Relaxed structures from a DFT study of interstitial O in amorphous InGaZnO4

They can include metastable forms and reference structures, such as a clean host or a free molecule. Learned potentials proposed many of the starting structures, and made any amorphous part.

A periodic cell (Ga24In24O97Zn24), relaxed in r2SCAN:
169
Lattice="12.9229 0 0 0 12.9229 0 0 0 12.9229" pbc="T T T"
Ga 11.214 1.974 0.044
O 5.782 0.722 0.102
O 9.69 2.952 0.128
Ga 7.005 5.023 0.205
O 8.459 8.395 0.184
Ga 12.717 10.792 0.279
In 3.76 0.476 0.645
O 8.837 5.497 0.586
O 1.568 4.024 0.66
O 11.241 9.878 0.76
O 10.881 0.202 0.857
Ga 9.617 7.116 0.999
O 6.396 10.572 1.031
Ga 3.34 4.221 1.204
O 3.371 11.173 1.243
O 8.083 0.028 1.386
O 4.874 8.165 1.367
Ga 0.111 0.705 1.664
O 12.073 2.352 1.693
O 6.913 3.813 1.689
In 6.952 8.679 1.663
O 0.348 11.784 1.653
Ga 1.729 6.951 1.809
O 2.016 0.912 1.896
Zn 6.577 1.128 1.861
In 12.804 4.362 1.94
In 9.162 3.905 1.955
Ga 5.06 11.123 2.099
O 3.21 5.901 2.203
Ga 9.658 12.919 2.249
O 4.928 12.905 2.497
O 10.372 7.65 2.563
O 2.187 8.55 2.613
Zn 2.105 11.82 2.557
Zn 10.875 9.56 2.65
O 3.638 3.312 2.789
O 0.348 6.279 2.828
O 7.285 7.001 2.751
Ga 3.999 8.403 2.927
O 10.944 4.487 2.951
O 10.339 11.5 3.216
O 9.581 1.485 3.393
O 4.545 10.087 3.505
O 12.722 0.739 3.592
Ga 6.718 3.706 3.584
O 6.507 1.844 3.707
In 2.078 2.174 3.686
Zn 3.828 5.016 3.832
Zn 11.117 6.31 3.779
O 7.228 9.789 3.835
In 11.44 2.408 3.87
O 0.489 3.465 3.87
O 8.461 4.241 3.919
Zn 1.321 9.386 4.15
O 12.258 9.746 4.1
Ga 6.338 6.688 4.248
Zn 5.023 0.673 4.348
O 1.63 11.299 4.289
O 5.674 4.957 4.36
O 4.639 7.523 4.407
O 8.577 9.569 4.417
In 12.421 11.885 4.545
Zn 1.006 6.302 4.741
Zn 8.143 1.296 4.768
Zn 9.306 11.359 4.836
O 3.211 1.017 4.851
Zn 5.673 10.243 5.039
O 2.766 5.541 5.385
O 10.384 7.478 5.429
O 12.275 5.665 5.483
Zn 9.268 3.938 5.645
O 1.548 8.037 5.553
O 5.019 12.097 5.641
Ga 8.697 8.164 5.667
Zn 11.684 8.869 5.676
O 7.163 7.208 5.812
O 8.116 12.52 5.838
O 11.062 2.946 5.879
Zn 12.901 3.878 5.932
Zn 3.424 7.407 5.899
O 7.822 2.706 6.03
O 10.857 11.825 6.048
In 2.729 12.251 5.96
O 1.755 3.04 6.371
O 0.634 12.809 6.398
Ga 2.897 4.404 6.832
Zn 11.039 6.148 6.877
O 5.931 9.881 6.915
O 2.547 10.419 6.894
Zn 6.453 12.002 6.939
O 4.564 3.786 7.313
Zn 1.267 9.067 7.258
O 12.309 9.617 7.305
O 9.687 4.816 7.428
O 8.702 8.8 7.404
In 9.377 12.455 7.61
Ga 7.643 2.234 7.743
O 4.128 7.788 7.69
Zn 4.151 9.896 7.701
In 12.343 11.725 7.734
In 1.001 1.616 7.753
In 6.611 8.104 7.806
O 2.938 0.622 7.852
O 6.257 1.013 7.939
O 12.774 3.574 8.093
In 10.842 2.846 8.191
O 9.259 1.494 8.25
O 2.304 5.43 8.273
In 4.434 1.993 8.35
O 11.338 7.219 8.402
O 12.029 0.918 8.519
Zn 5.755 4.672 8.64
O 6.91 6.212 8.643
In 10.4 9.121 8.611
O 7.583 11.801 8.652
O 10.53 11.239 8.827
O 7.471 3.626 8.923
Ga 8.524 5.186 8.852
Ga 2.976 7.043 8.935
O 1.437 8.101 9.009
Zn 0.792 4.678 9.275
O 4.119 10.876 9.36
O 0.832 11.733 9.436
Ga 12.684 7.523 9.603
Ga 6.455 12.916 9.743
In 2.876 12.549 9.787
O 6.311 8.751 9.896
O 1.519 1.498 10.047
O 4.696 3.581 10.014
O 4.738 0.789 10.094
O 10.257 3.738 10.094
Zn 8.118 10.676 10.181
O 9.047 8.984 10.288
O 8.974 6.057 10.405
O 11.878 9.006 10.365
In 12.599 0.442 10.502
O 12.781 5.945 10.525
O 3.792 6.55 10.504
Zn 0.372 10.264 10.53
Ga 5.201 10.058 10.585
O 7.391 1.18 10.774
O 1.87 4.343 10.957
Ga 3.704 4.762 10.97
In 7.636 7.522 11.045
O 6.397 11.424 11.018
In 8.789 2.629 11.084
O 10.57 1.102 11.269
In 10.689 5.389 11.446
In 5.613 2.243 11.578
O 11.979 11.63 11.654
O 7.079 3.725 11.828
O 4.047 9.305 11.818
O 9.017 11.2 11.928
O 2.866 12.298 11.873
In 1.722 2.461 11.956
In 10.274 9.199 11.984
Ga 10.318 12.39 12.136
Ga 0.833 5.463 12.177
O 1.158 9.931 12.299
O 6.349 6.618 12.395
O 0.075 1.335 12.48
O 10.799 7.205 12.477
Ga 2.866 10.544 12.501
In 4.239 7.226 12.554
O 3.651 2.416 12.683
O 4.26 5.022 12.72
O 12.17 4.673 12.778
Zn 7.196 11.991 12.821
O 1.804 6.866 12.888

A periodic cell (Ga24In24O97Zn24), relaxed in HSE06:
169
Lattice="12.9229 0 0 0 12.9229 0 0 0 12.9229" pbc="T T T"
O 5.77 0.728 0.098
Ga 11.213 1.97 0.052
O 9.683 2.932 0.161
Ga 7.02 5.017 0.196
O 8.449 8.395 0.187
Ga 12.739 10.783 0.256
In 3.756 0.475 0.629
O 8.841 5.501 0.588
O 1.554 4.028 0.666
O 11.269 9.863 0.732
O 10.896 0.197 0.865
Ga 9.618 7.122 0.989
O 6.402 10.571 1.058
Ga 3.311 4.269 1.22
O 3.372 11.174 1.234
O 8.095 0.038 1.367
O 4.891 8.141 1.359
O 0.367 11.783 1.617
Ga 0.098 0.691 1.667
O 12.08 2.345 1.693
O 6.93 3.837 1.69
In 6.958 8.688 1.677
Ga 1.709 6.958 1.812
O 2.01 0.911 1.891
Zn 6.575 1.107 1.857
In 12.798 4.351 1.943
In 9.169 3.928 1.953
Ga 5.047 11.117 2.1
O 3.194 5.923 2.223
Ga 9.659 12.909 2.246
O 10.387 7.652 2.542
Zn 2.1 11.827 2.549
O 4.917 12.899 2.486
O 2.19 8.547 2.612
Zn 10.892 9.57 2.633
O 3.618 3.337 2.783
O 0.347 6.262 2.835
O 7.294 7.032 2.773
O 10.948 4.477 2.946
Ga 4.002 8.378 2.911
O 10.301 11.47 3.19
O 9.594 1.447 3.413
O 4.555 10.058 3.49
O 12.682 0.705 3.577
Ga 6.731 3.702 3.575
O 6.502 1.844 3.697
In 2.09 2.174 3.655
Zn 3.838 5.027 3.845
Zn 11.135 6.311 3.764
In 11.436 2.389 3.865
O 0.486 3.425 3.862
O 8.476 4.208 3.913
O 7.245 9.792 3.861
Zn 1.328 9.394 4.146
O 12.265 9.77 4.104
Zn 5.006 0.673 4.338
O 5.691 4.957 4.343
Ga 6.34 6.691 4.255
O 1.639 11.31 4.29
O 4.631 7.503 4.397
O 8.547 9.582 4.459
In 12.446 11.887 4.582
O 3.192 1.022 4.846
Zn 8.138 1.299 4.766
Zn 1.006 6.301 4.758
Zn 9.32 11.365 4.832
Zn 5.668 10.248 5.036
O 2.763 5.529 5.4
O 10.389 7.489 5.426
O 12.277 5.658 5.492
O 1.547 8.044 5.551
O 5.017 12.1 5.637
Zn 9.276 3.911 5.652
Ga 8.7 8.16 5.671
Zn 11.689 8.883 5.675
O 7.164 7.214 5.813
O 8.127 12.521 5.843
O 11.064 2.93 5.868
Zn 12.882 3.859 5.932
Zn 3.421 7.4 5.899
O 7.816 2.702 6.032
O 10.868 11.836 6.047
In 2.726 12.262 5.965
O 1.729 3.042 6.412
O 0.635 12.804 6.416
Ga 2.878 4.398 6.85
Zn 11.031 6.154 6.875
O 5.927 9.875 6.919
O 2.56 10.434 6.887
Zn 6.46 12.01 6.931
O 4.537 3.771 7.331
Zn 1.275 9.084 7.255
O 12.316 9.638 7.302
O 9.691 4.811 7.441
O 8.71 8.778 7.412
In 9.378 12.465 7.599
Ga 7.643 2.236 7.744
O 4.1 7.792 7.695
Zn 4.149 9.894 7.714
In 12.338 11.731 7.747
In 0.995 1.61 7.773
In 6.628 8.115 7.808
O 2.936 0.631 7.864
O 6.257 1.019 7.941
O 12.751 3.558 8.122
O 9.267 1.5 8.222
In 10.834 2.851 8.222
O 2.295 5.431 8.286
In 4.437 1.985 8.353
O 11.346 7.243 8.387
O 12.033 0.911 8.538
Zn 5.742 4.668 8.639
O 6.897 6.215 8.609
In 10.399 9.123 8.612
O 7.593 11.819 8.653
Ga 8.498 5.196 8.833
O 10.514 11.233 8.798
O 7.459 3.637 8.901
Ga 2.963 7.044 8.942
O 1.428 8.103 9.01
Zn 0.782 4.677 9.279
O 4.117 10.871 9.376
O 0.837 11.741 9.434
Ga 12.679 7.531 9.599
Ga 6.467 0.001 9.743
In 2.882 12.549 9.788
O 6.325 8.742 9.899
O 4.684 3.586 10.029
O 4.747 0.788 10.082
O 1.52 1.493 10.055
O 10.248 3.72 10.13
Zn 8.147 10.7 10.181
O 9.054 8.992 10.292
O 8.968 6.059 10.384
O 11.876 9.014 10.36
In 12.61 0.447 10.509
O 12.766 5.953 10.521
O 3.771 6.548 10.512
Zn 0.383 10.261 10.517
Ga 5.221 10.058 10.579
O 7.388 1.202 10.762
O 1.851 4.346 10.971
Ga 3.685 4.761 10.981
In 7.655 7.529 11.048
O 6.415 11.423 11.012
In 8.789 2.625 11.13
O 10.571 1.099 11.289
In 10.691 5.398 11.421
In 5.604 2.238 11.572
O 11.999 11.643 11.65
O 7.075 3.705 11.84
O 4.079 9.307 11.824
O 9.045 11.2 11.931
O 2.892 12.288 11.863
In 1.718 2.468 11.956
In 10.276 9.2 11.979
Ga 10.342 12.387 12.146
Ga 0.811 5.469 12.182
O 1.181 9.935 12.277
O 6.36 6.594 12.362
O 10.769 7.207 12.448
O 0.07 1.357 12.467
In 4.277 7.227 12.536
Ga 2.886 10.541 12.491
O 3.638 2.397 12.657
O 4.233 5.037 12.728
O 12.152 4.694 12.784
Zn 7.201 11.975 12.828
O 1.77 6.862 12.901

A periodic cell (Ga24In24O97Zn24, charge -1, net moment 1 μB), relaxed in r2SCAN:
169
Lattice="12.9229 0 0 0 12.9229 0 0 0 12.9229" pbc="T T T"
O 5.761 0.743 0.044
Ga 11.243 1.958 0.069
O 9.778 3.043 0.092
Ga 6.985 4.979 0.165
Ga 12.773 10.717 0.314
O 8.574 8.451 0.423
In 3.76 0.503 0.63
O 1.639 4.05 0.665
O 11.318 9.788 0.796
O 10.935 0.18 0.928
O 8.666 5.527 0.862
O 6.373 10.711 0.969
Ga 9.646 7.069 1.111
O 8.124 0.256 1.206
Ga 3.425 4.212 1.173
O 3.409 11.231 1.201
O 5.001 8.159 1.424
O 6.79 3.675 1.604
O 0.42 11.766 1.641
Ga 0.121 0.674 1.67
O 12.125 2.349 1.687
In 7.017 8.88 1.682
Zn 6.582 1.283 1.781
Ga 1.8 6.94 1.778
O 2.029 0.919 1.901
In 9.168 3.8 1.953
In 12.843 4.362 1.953
O 3.321 5.932 2.143
Ga 5.082 11.203 2.117
Ga 9.587 12.879 2.233
O 4.954 0.069 2.466
O 10.506 7.569 2.635
O 2.174 8.575 2.559
Zn 2.161 11.791 2.563
Zn 10.844 9.529 2.728
O 3.681 3.328 2.784
O 0.469 6.236 2.802
O 10.959 4.415 2.94
Ga 3.983 8.512 2.887
O 9.875 11.295 3.068
O 7.455 7.473 3.157
O 9.595 1.475 3.346
Ga 6.663 3.705 3.511
O 4.337 10.232 3.48
O 12.707 0.744 3.578
O 6.515 1.853 3.724
In 2.121 2.179 3.668
O 7.024 9.929 3.683
O 8.396 4.208 3.818
Zn 3.775 5.035 3.807
In 11.438 2.415 3.877
O 0.529 3.45 3.87
Zn 10.975 6.174 3.895
Zn 1.241 9.401 4.105
O 12.27 9.931 4.113
O 5.663 5.049 4.207
Zn 5.037 0.696 4.333
Ga 6.255 6.778 4.337
O 1.723 11.319 4.316
O 4.63 7.696 4.413
Zn 8.587 10.848 4.436
Zn 8.188 1.295 4.746
Zn 1.012 6.389 4.722
In 12.618 11.992 4.678
O 3.239 1.055 4.877
O 9.531 9.241 5.05
Zn 5.543 10.18 4.991
O 2.816 5.587 5.389
O 9.756 6.266 5.442
O 12.363 5.708 5.523
O 1.619 8.09 5.505
Zn 9.249 4.208 5.608
O 5.006 12.095 5.607
O 8.094 12.382 5.661
Ga 8.769 7.765 5.797
Zn 11.192 9.743 5.754
O 11.119 2.993 5.862
Zn 0.029 3.893 5.907
O 7.011 7.183 5.936
Zn 3.434 7.461 5.905
O 7.97 2.745 5.99
In 2.796 12.256 5.988
O 11.024 11.823 6.098
O 1.807 3.073 6.392
O 0.712 12.836 6.469
Ga 2.942 4.441 6.831
Zn 11.075 6.046 6.927
O 5.902 9.879 6.869
Zn 6.461 11.956 6.868
O 2.519 10.447 6.97
Zn 1.192 9.072 7.17
O 4.622 3.823 7.299
O 12.276 9.65 7.354
In 9.372 12.346 7.392
O 9.775 4.648 7.601
O 8.723 8.327 7.592
Ga 7.738 2.212 7.678
O 4.162 7.784 7.695
Zn 4.139 9.897 7.721
In 1.048 1.651 7.786
In 6.556 8.081 7.811
In 12.359 11.745 7.841
O 2.989 0.645 7.854
O 6.318 1.013 7.855
O 9.314 1.371 8.149
O 12.813 3.536 8.125
In 10.864 2.792 8.157
In 4.507 1.999 8.286
O 2.347 5.441 8.288
O 11.399 7.167 8.4
O 12.079 0.893 8.574
O 7.597 11.76 8.561
Zn 5.8 4.653 8.671
In 10.383 9.018 8.667
O 6.949 6.194 8.824
O 10.388 11.153 8.796
O 7.486 3.558 8.904
Ga 8.572 5.096 8.912
Ga 2.998 7.063 8.944
O 1.461 8.12 8.975
Zn 0.83 4.669 9.27
O 4.148 10.883 9.377
O 0.856 11.725 9.492
Ga 12.734 7.519 9.59
Ga 6.523 12.904 9.66
O 6.24 8.717 9.844
In 2.917 12.566 9.771
O 4.812 0.791 10.028
O 4.716 3.578 10.005
O 1.567 1.507 10.059
O 10.368 3.621 10.148
Zn 8.305 10.756 10.138
O 9.011 8.934 10.365
O 11.878 8.958 10.397
O 9.037 5.941 10.464
O 12.84 5.946 10.531
O 3.833 6.574 10.508
In 12.651 0.44 10.553
Ga 5.267 10.085 10.583
Zn 0.362 10.236 10.556
O 7.443 1.138 10.751
In 7.577 7.386 10.804
O 1.928 4.356 10.954
Ga 3.755 4.785 10.965
O 6.495 11.427 10.955
In 8.853 2.564 11.093
O 10.594 1.051 11.34
In 10.794 5.324 11.425
In 5.648 2.234 11.516
O 12.043 11.61 11.701
O 7.137 3.704 11.777
O 4.131 9.335 11.848
O 2.89 12.324 11.843
In 1.747 2.488 11.965
O 9.079 11.171 11.951
In 10.232 9.124 12.075
Ga 0.91 5.474 12.181
Ga 10.386 12.338 12.214
O 6.421 6.63 12.35
O 1.221 9.905 12.293
O 0.111 1.342 12.482
O 10.744 7.101 12.522
Ga 2.91 10.571 12.473
In 4.33 7.255 12.567
O 3.681 2.454 12.681
O 4.369 5.03 12.703
Zn 7.192 12.109 12.747
O 12.262 4.674 12.784
O 1.894 6.883 12.856

A periodic cell (Ga24In24O97Zn24, charge -1, net moment 1 μB), relaxed in HSE06:
169
Lattice="12.9229 0 0 0 12.9229 0 0 0 12.9229" pbc="T T T"
O 5.757 0.76 0.044
Ga 11.239 1.942 0.079
O 9.764 3.007 0.125
Ga 7.018 4.99 0.154
Ga 12.787 10.716 0.289
O 8.602 8.483 0.483
In 3.761 0.508 0.612
O 1.626 4.054 0.668
O 11.342 9.778 0.766
O 10.936 0.166 0.93
O 8.694 5.546 0.851
O 6.36 10.711 0.977
Ga 9.672 7.086 1.114
O 8.127 0.232 1.212
Ga 3.4 4.262 1.184
O 3.4 11.239 1.187
O 5.022 8.137 1.414
O 6.812 3.724 1.598
O 0.434 11.772 1.603
Ga 0.119 0.669 1.676
O 12.13 2.339 1.685
In 7.021 8.899 1.688
Zn 6.584 1.245 1.789
Ga 1.781 6.945 1.778
O 2.03 0.923 1.893
In 9.181 3.836 1.943
In 12.84 4.351 1.956
Ga 5.058 11.198 2.106
O 3.309 5.957 2.16
Ga 9.591 12.849 2.235
O 4.937 0.062 2.456
O 10.533 7.561 2.64
O 2.177 8.568 2.562
Zn 2.154 11.804 2.552
Zn 10.873 9.532 2.705
O 3.668 3.357 2.775
O 0.475 6.213 2.807
O 10.968 4.398 2.94
Ga 3.988 8.48 2.869
O 9.838 11.246 3.034
O 7.448 7.544 3.205
O 9.616 1.411 3.374
Ga 6.681 3.709 3.492
O 4.341 10.202 3.453
O 12.679 0.716 3.566
In 2.139 2.185 3.636
O 6.508 1.859 3.707
O 7.024 9.886 3.697
O 8.42 4.161 3.809
Zn 3.8 5.052 3.816
In 11.432 2.392 3.868
O 0.53 3.412 3.859
Zn 10.977 6.161 3.906
Zn 1.257 9.417 4.11
O 12.283 9.963 4.111
O 5.694 5.063 4.186
Zn 5.022 0.699 4.322
O 1.734 11.34 4.314
Ga 6.255 6.795 4.357
O 4.618 7.681 4.411
Zn 8.604 10.812 4.446
Zn 8.188 1.292 4.739
Zn 1.01 6.386 4.731
In 12.645 12.005 4.709
O 3.225 1.069 4.872
Zn 5.511 10.177 4.988
O 9.54 9.233 5.119
O 2.818 5.573 5.4
O 12.369 5.692 5.531
O 9.75 6.251 5.451
O 1.61 8.093 5.506
Zn 9.268 4.175 5.61
O 4.996 12.099 5.601
O 8.098 12.361 5.663
O 11.121 2.977 5.847
Ga 8.774 7.749 5.827
Zn 11.215 9.765 5.751
Zn 0.019 3.867 5.892
Zn 3.42 7.452 5.906
O 7.963 2.733 5.986
O 7.012 7.176 5.956
In 2.798 12.275 5.992
O 11.039 11.844 6.105
O 1.785 3.077 6.432
O 0.72 12.838 6.49
Ga 2.927 4.437 6.847
Zn 11.076 6.028 6.932
O 5.891 9.876 6.867
O 2.537 10.454 6.939
Zn 6.463 11.95 6.857
Zn 1.199 9.09 7.173
O 4.599 3.814 7.323
O 12.29 9.679 7.362
In 9.369 12.345 7.381
O 9.786 4.628 7.614
O 8.713 8.302 7.622
Ga 7.738 2.208 7.673
O 4.142 7.786 7.699
Zn 4.133 9.9 7.736
In 1.043 1.647 7.808
In 6.551 8.089 7.804
O 2.989 0.658 7.867
O 6.315 1.02 7.856
In 12.35 11.755 7.852
O 9.32 1.369 8.12
In 10.858 2.784 8.181
O 12.794 3.51 8.159
In 4.513 1.995 8.291
O 2.338 5.444 8.298
O 11.406 7.192 8.374
O 12.08 0.884 8.594
O 7.597 11.778 8.559
Zn 5.795 4.648 8.681
In 10.37 9.015 8.673
O 6.948 6.197 8.824
O 10.364 11.137 8.769
O 7.475 3.564 8.877
Ga 8.572 5.08 8.909
Ga 2.986 7.065 8.95
O 1.453 8.118 8.979
Zn 0.82 4.67 9.272
O 4.135 10.886 9.391
O 0.859 11.736 9.489
Ga 12.723 7.528 9.583
Ga 6.531 12.917 9.659
O 6.231 8.719 9.828
In 2.921 12.576 9.773
O 4.819 0.8 10.023
O 4.71 3.591 10.027
O 1.568 1.506 10.068
Zn 8.317 10.768 10.129
O 10.341 3.619 10.169
O 9.046 5.946 10.441
O 8.999 8.931 10.374
O 11.868 8.965 10.385
O 12.82 5.953 10.523
O 3.819 6.576 10.514
Zn 0.36 10.236 10.54
In 12.664 0.445 10.561
Ga 5.275 10.094 10.576
O 7.44 1.162 10.74
In 7.569 7.369 10.741
O 6.503 11.432 10.946
O 1.909 4.362 10.966
Ga 3.734 4.789 10.977
In 8.855 2.559 11.133
O 10.595 1.051 11.352
In 10.794 5.341 11.413
In 5.647 2.24 11.514
O 12.055 11.624 11.691
O 7.142 3.701 11.781
O 2.916 12.322 11.834
O 4.153 9.341 11.852
O 9.099 11.172 11.939
In 1.744 2.497 11.966
In 10.211 9.129 12.078
Ga 0.886 5.482 12.184
Ga 10.401 12.337 12.212
O 6.445 6.625 12.313
O 1.236 9.918 12.268
O 0.108 1.364 12.469
O 10.727 7.114 12.502
In 4.372 7.263 12.546
Ga 2.922 10.573 12.459
O 3.669 2.446 12.66
O 4.341 5.057 12.709
O 12.241 4.694 12.791
Zn 7.189 12.097 12.752
O 1.86 6.879 12.865

A periodic cell (Ga24In24O97Zn24, charge -1, net moment 1 μB), relaxed in r2SCAN:
169
Lattice="12.9229 0 0 0 12.9229 0 0 0 12.9229" pbc="T T T"
O 5.811 0.696 0.094
Ga 11.253 1.959 0.066
O 9.717 2.939 0.127
O 8.537 8.342 0.09
Ga 6.974 5.017 0.192
Ga 12.793 10.711 0.362
O 1.616 4.007 0.637
In 3.822 0.434 0.693
O 8.757 5.512 0.698
O 11.312 9.792 0.817
O 10.956 0.177 0.936
Ga 9.668 7.085 1.018
O 6.477 10.511 1.096
Ga 3.404 4.178 1.164
In 6.764 8.436 1.198
O 8.128 0.137 1.274
O 4.681 8.187 1.301
O 3.55 11.182 1.276
O 6.81 3.778 1.633
Ga 0.158 0.675 1.671
O 12.133 2.345 1.685
O 0.447 11.758 1.684
Ga 1.739 6.938 1.77
O 2.063 0.904 1.914
Zn 6.613 1.173 1.856
In 9.157 3.835 1.934
In 12.836 4.354 1.939
O 3.225 5.88 2.121
Ga 5.311 11.155 2.347
Ga 9.635 12.902 2.256
O 4.995 0.03 2.53
O 2.075 8.58 2.549
O 10.415 7.6 2.586
Zn 2.226 11.741 2.568
O 3.685 3.322 2.787
O 0.394 6.245 2.788
O 7.273 7.395 2.846
Zn 10.802 9.546 2.75
O 10.952 4.431 2.915
Ga 3.882 8.511 2.89
O 10.017 11.381 3.164
O 9.598 1.496 3.359
Ga 6.677 3.733 3.532
O 12.731 0.768 3.587
O 4.344 10.145 3.576
O 6.534 1.876 3.733
In 2.116 2.183 3.676
O 8.425 4.198 3.828
Zn 3.807 5.068 3.788
Zn 10.952 6.193 3.843
O 6.821 10.964 3.776
In 11.442 2.433 3.871
O 0.527 3.468 3.862
Zn 1.203 9.389 4.128
O 12.245 9.909 4.126
Ga 6.255 6.803 4.191
O 5.679 5.044 4.269
O 4.525 7.531 4.3
O 1.709 11.307 4.318
Zn 5.045 0.74 4.368
Zn 8.634 11.079 4.477
In 12.586 11.986 4.637
Zn 1 6.354 4.708
Zn 8.213 1.375 4.781
O 3.233 1.045 4.881
O 9.441 9.35 4.958
Zn 5.476 10.266 5.111
O 2.784 5.539 5.375
O 9.752 6.341 5.403
O 12.343 5.703 5.518
O 1.621 8.058 5.494
Zn 9.264 4.226 5.618
Ga 8.754 7.843 5.722
Zn 11.115 9.789 5.729
O 5.005 12.161 5.692
O 6.968 7.409 5.762
O 8.137 12.518 5.788
O 11.092 3.009 5.86
Zn 0.01 3.893 5.914
Zn 3.442 7.409 5.876
O 7.946 2.801 6.04
In 2.763 12.258 5.997
O 11.022 11.834 6.109
O 1.772 3.028 6.373
O 0.701 12.822 6.459
Ga 2.93 4.38 6.797
Zn 11.055 6.095 6.902
O 5.925 9.921 6.934
Zn 6.495 12.028 6.936
O 2.506 10.432 6.966
Zn 1.176 9.045 7.138
O 4.598 3.747 7.276
O 12.25 9.625 7.306
O 8.756 8.343 7.533
In 9.43 12.412 7.476
O 9.768 4.694 7.604
Ga 7.734 2.236 7.721
O 4.167 7.78 7.661
Zn 4.121 9.877 7.726
In 1.038 1.624 7.794
In 6.596 8.08 7.795
In 12.393 11.718 7.836
O 2.978 0.613 7.882
O 6.33 1.022 7.914
O 12.813 3.519 8.123
O 9.321 1.429 8.217
In 10.858 2.84 8.181
In 4.496 1.958 8.331
O 2.355 5.389 8.262
O 11.394 7.153 8.421
O 12.081 0.873 8.578
Zn 5.784 4.608 8.606
O 6.904 6.151 8.615
In 10.423 9.031 8.617
O 7.637 11.795 8.63
O 10.448 11.169 8.817
Ga 8.514 5.169 8.867
Ga 2.995 7.024 8.879
O 1.47 8.088 8.933
O 7.508 3.571 8.963
Zn 0.837 4.645 9.263
O 4.21 10.894 9.356
O 0.88 11.696 9.504
Ga 12.755 7.499 9.582
Ga 6.532 12.895 9.738
In 2.931 12.532 9.815
O 6.317 8.672 9.883
O 4.724 3.531 9.988
O 4.814 0.759 10.084
O 1.577 1.461 10.08
O 10.382 3.646 10.184
Zn 8.35 10.777 10.159
O 9.111 8.986 10.311
O 11.955 8.968 10.38
O 12.849 5.922 10.516
O 8.967 5.98 10.452
O 3.797 6.521 10.457
In 12.649 0.408 10.56
Ga 5.294 10.05 10.56
Zn 0.45 10.222 10.612
O 7.443 1.162 10.792
O 1.914 4.288 10.941
Ga 3.736 4.726 10.92
In 7.698 7.519 11.011
O 6.512 11.385 11.019
In 8.825 2.62 11.092
O 10.626 1.045 11.334
In 10.775 5.361 11.393
In 5.653 2.215 11.58
O 12.052 11.57 11.726
O 7.088 3.751 11.796
O 4.108 9.311 11.778
O 2.918 12.289 11.898
In 1.783 2.415 11.983
In 10.366 9.166 12
O 9.105 11.167 11.975
Ga 0.884 5.399 12.167
Ga 10.404 12.346 12.229
O 1.265 9.901 12.366
O 0.131 1.296 12.508
O 6.363 6.743 12.513
O 10.841 7.138 12.483
In 4.1 7.212 12.491
Ga 2.976 10.546 12.563
O 3.709 2.409 12.726
O 4.314 5.014 12.663
O 12.215 4.636 12.766
O 1.833 6.849 12.833
Zn 7.224 11.968 12.834
